Relaxed surfaces of LaTlAg2Cd8 (I41/amd)

Miller indices refer to the conventional cell with roughly a = 11.9 Å, c = 7.6 Å. A slab's termination, or an adsorbate's site, needn't be the most stable one. Unless it was free, the lattice is the bulk crystal's, which may come from another functional.

A (210) slab (16 Ag, 64 Cd, 8 La and 8 Tl atoms), relaxed in RPBE with the first 42 atoms held:
96
Lattice="7.7654 0 0 0 27.4052 0 0 0 26.391" pbc="T T F"
Cd 1.38 4.322 11.634
Cd 2.503 18.024 11.634
Cd 6.386 11.125 11.73
Cd 5.263 24.828 11.73
Cd 4.444 13.501 11.768
Cd 7.204 27.204 11.768
Ag 1.941 1.37 11.931
La 0.971 8.222 11.931
Tl 4.853 8.222 11.931
Ag 1.941 15.073 11.931
La 2.912 21.924 11.931
Tl 6.795 21.924 11.931
Cd 4.444 2.942 12.094
Cd 6.386 5.318 12.132
Cd 7.204 16.644 12.094
Cd 5.263 19.02 12.132
Cd 1.38 12.121 12.228
Cd 2.503 25.824 12.228
Cd 7.204 2.444 13.09
Cd 4.444 16.146 13.09
Ag 3.883 10.962 13.301
Ag 0 24.665 13.301
Cd 3.321 5.778 13.512
Cd 0.562 19.48 13.512
Cd 6.386 9.803 14.374
Cd 5.263 23.505 14.374
Cd 2.503 2.904 14.47
Cd 0.562 5.28 14.508
Cd 1.38 16.606 14.47
Cd 3.321 18.982 14.508
Tl 0.971 0 14.671
La 4.853 0 14.671
Ag 5.824 6.851 14.671
Tl 2.912 13.703 14.671
La 6.795 13.703 14.671
Ag 5.824 20.554 14.671
Cd 3.321 8.423 14.835
Cd 0.562 22.125 14.835
Cd 1.38 10.799 14.872
Cd 2.503 24.501 14.872
Cd 5.263 3.9 14.968
Cd 6.386 17.602 14.968
Ag 4.508 0.637 8.125
Ag 7.141 14.339 8.125
Tl 2.837 2.948 8.594
Cd 0.563 8.637 8.555
Tl 1.046 16.651 8.594
Cd 3.319 22.339 8.555
Cd 5.026 12.533 8.748
Cd 6.623 26.236 8.748
Cd 0.236 11.555 8.823
Cd 3.647 25.258 8.823
Cd 1.151 5.576 8.959
Cd 2.732 19.279 8.959
Cd 6.139 6.487 9.117
Cd 3.409 7.769 9.058
Cd 5.509 20.189 9.117
Cd 0.474 21.472 9.058
Cd 1.534 0.083 9.247
Ag 5.72 9.641 9.231
Cd 2.349 13.786 9.247
Ag 5.928 23.344 9.231
La 6.831 2.689 9.624
La 4.817 16.392 9.624
Cd 3.004 10.648 10.026
Cd 0.879 24.35 10.026
Ag 3.896 5.225 10.415
Ag 7.752 18.928 10.415
Cd 4.434 0.293 10.951
Cd 7.214 13.996 10.951
Cd 0.507 7.856 16.04
Cd 3.376 21.558 16.04
Ag 0.03 3.015 16.206
Ag 3.852 16.717 16.206
Cd 4.674 11.337 16.561
Cd 6.974 25.04 16.561
La 2.99 5.5 16.914
La 0.893 19.203 16.914
Cd 5.312 8.2 17.34
Cd 6.336 21.903 17.34
Ag 1.962 12.356 17.359
Ag 1.92 26.058 17.359
Cd 2.339 1.809 17.477
Cd 1.544 15.512 17.477
Cd 7.366 0.502 17.601
Cd 7.432 10.435 17.569
Cd 4.283 14.204 17.601
Cd 4.216 24.137 17.569
Cd 5.129 2.776 17.713
Cd 2.561 9.407 17.723
Cd 6.519 16.479 17.713
Cd 1.322 23.11 17.723
Tl 6.947 5.51 17.919
Tl 4.702 19.213 17.919
Cd 7.134 13.38 18.058
Cd 4.514 27.082 18.058

A (210) slab with H added as an adsorbate (16 Ag, 64 Cd, 1 H, 8 La and 8 Tl atoms), relaxed in RPBE with the first 48 atoms held:
97
Lattice="7.7654 0 0 0 27.4052 0 0 0 26.391" pbc="T T F"
Ag 4.508 0.637 6.875
Ag 7.141 14.339 6.875
Tl 2.837 2.948 7.344
Cd 0.563 8.637 7.305
Tl 1.046 16.651 7.344
Cd 3.319 22.339 7.305
Cd 5.026 12.533 7.498
Cd 6.623 26.236 7.498
Cd 0.236 11.555 7.573
Cd 3.647 25.258 7.573
Cd 1.151 5.576 7.709
Cd 2.732 19.279 7.709
Cd 3.409 7.769 7.808
Cd 0.474 21.472 7.808
Cd 6.139 6.487 7.867
Cd 5.509 20.189 7.867
Cd 1.534 0.083 7.997
Ag 5.72 9.641 7.981
Cd 2.349 13.786 7.997
Ag 5.928 23.344 7.981
La 6.831 2.689 8.374
La 4.817 16.392 8.374
Cd 3.004 10.648 8.776
Cd 0.879 24.35 8.776
Ag 3.896 5.225 9.165
Ag 7.752 18.928 9.165
Cd 4.434 0.293 9.701
Cd 7.214 13.996 9.701
Cd 1.38 4.322 10.384
Cd 2.503 18.024 10.384
Cd 6.386 11.125 10.48
Cd 4.444 13.501 10.518
Cd 5.263 24.828 10.48
Cd 7.204 27.204 10.518
Ag 1.941 1.37 10.681
La 0.971 8.222 10.681
Tl 4.853 8.222 10.681
Ag 1.941 15.073 10.681
La 2.912 21.924 10.681
Tl 6.795 21.924 10.681
Cd 4.444 2.942 10.844
Cd 7.204 16.644 10.844
Cd 6.386 5.318 10.882
Cd 5.263 19.02 10.882
Cd 1.38 12.121 10.978
Cd 2.503 25.824 10.978
Cd 7.204 2.444 11.84
Cd 4.444 16.146 11.84
Ag 0.182 24.472 11.725
Cd 0.616 19.508 12.12
Cd 3.213 5.807 12.174
Ag 3.976 11.184 12.252
La 4.714 0.137 13.038
La 6.737 13.679 13.058
Cd 6.372 9.818 13.236
Cd 3.451 19.138 13.22
Cd 2.299 2.827 13.297
Cd 1.37 16.62 13.311
Ag 5.799 6.826 13.444
Cd 3.333 8.551 13.44
Cd 0.454 5.158 13.528
Tl 2.738 13.811 13.496
Cd 2.947 24.382 13.451
Cd 1.352 10.806 13.596
Ag 6.079 20.52 13.576
Cd 0.759 22.227 13.563
Tl 0.676 26.966 13.642
Cd 5.127 3.939 13.697
Cd 6.319 17.595 13.722
Cd 5.931 24.153 13.765
Cd 3.675 21.711 14.591
Cd 0.514 7.877 14.795
Cd 6.792 2.044 15.085
Ag 3.773 16.945 15.089
Cd 4.747 11.487 15.326
La 1.015 19.208 15.587
La 3.127 5.843 15.663
Cd 3.221 1.428 15.768
Ag 2.574 25.855 16.017
Cd 5.425 8.396 16.056
Ag 2.04 12.38 16.175
Cd 6.72 21.876 16.177
Cd 4.331 14.339 16.269
Cd 5.419 26.822 16.307
Cd 2.64 9.454 16.38
Cd 7.533 10.504 16.415
Cd 1.567 15.604 16.412
Ag 1.13 3.316 16.483
Tl 6.603 5.358 16.506
Cd 6.531 16.553 16.476
Cd 7.181 13.465 16.612
Cd 1.816 22.762 16.62
Tl 4.748 19.417 16.769
Cd 4.603 23.92 16.786
Cd 7.582 24.894 16.884
Cd 0.616 0.426 17.074
H 2.423 4.29 17.255
